Relaxed structures from a DFT study of the reaction CH3(g) + H* → CH4(g) (abstraction by a radical) at a surface P atom on H-covered InP(001)-2×2

They can include metastable forms and reference structures, such as a clean host or a free molecule. Learned potentials proposed many of the starting structures, and made any amorphous part.

A slab (H15In24P32, net moment 1 μB), relaxed in r2SCAN+rVV10 with the first 28 atoms held:
71
Lattice="11.7716 0 0 0 11.7716 0 0 0 27.5" pbc="T T F"
H 0.703 0.703 6
H 6.588 0.703 6
H 2.24 2.24 6
H 8.126 2.24 6
H 5.183 5.183 6
H 11.069 5.183 6
H 0.703 6.588 6
H 6.588 6.588 6
H 2.24 8.126 6
H 8.126 8.126 6
H 5.183 11.069 6
H 11.069 11.069 6
P 1.472 1.472 6.929
P 7.357 1.472 6.929
P 4.414 4.414 6.929
P 10.3 4.414 6.929
P 1.472 7.357 6.929
P 7.357 7.357 6.929
P 4.414 10.3 6.929
P 10.3 10.3 6.929
In 2.943 0 8.4
In 8.829 0 8.4
In 0 2.943 8.4
In 5.886 2.943 8.4
In 2.943 5.886 8.4
In 8.829 5.886 8.4
In 0 8.829 8.4
In 5.886 8.829 8.4
P 4.468 1.448 9.876
P 10.231 1.568 9.877
P 7.447 4.351 9.868
P 1.447 4.469 9.865
P 10.355 7.336 9.875
P 4.353 7.447 9.879
P 1.567 10.231 9.864
P 7.334 10.356 9.865
In 0.036 0.025 11.131
In 2.998 3.01 11.204
In 5.923 5.912 11.154
In 8.889 8.901 11.204
In 5.934 0.034 11.488
In 8.883 3.024 11.542
In 0.038 5.911 11.487
In 3.006 8.901 11.536
P 1.504 1.503 12.535
P 7.411 7.391 12.538
P 4.473 4.457 12.582
P 10.361 10.363 12.579
P 7.395 1.519 13.072
P 10.355 4.478 13.104
P 1.511 7.4 13.062
P 4.475 10.361 13.096
In 9.132 0.004 14.28
In 2.911 0.306 14.273
In 0.108 2.722 14.266
In 5.695 3.066 14.321
In 3.192 5.826 14.277
In 8.787 6.184 14.311
In 6.058 8.661 14.265
In 11.573 8.941 14.284
P 2.256 3.683 15.455
P 6.674 5.193 15.473
P 8.185 9.611 15.456
P 0.767 11.101 15.454
P 5.167 6.704 15.682
P 10.98 0.894 15.82
P 3.824 2.134 15.813
P 9.729 8.038 15.814
H 1.918 4.021 16.786
H 7.827 9.928 16.788
H 1.103 10.782 16.791
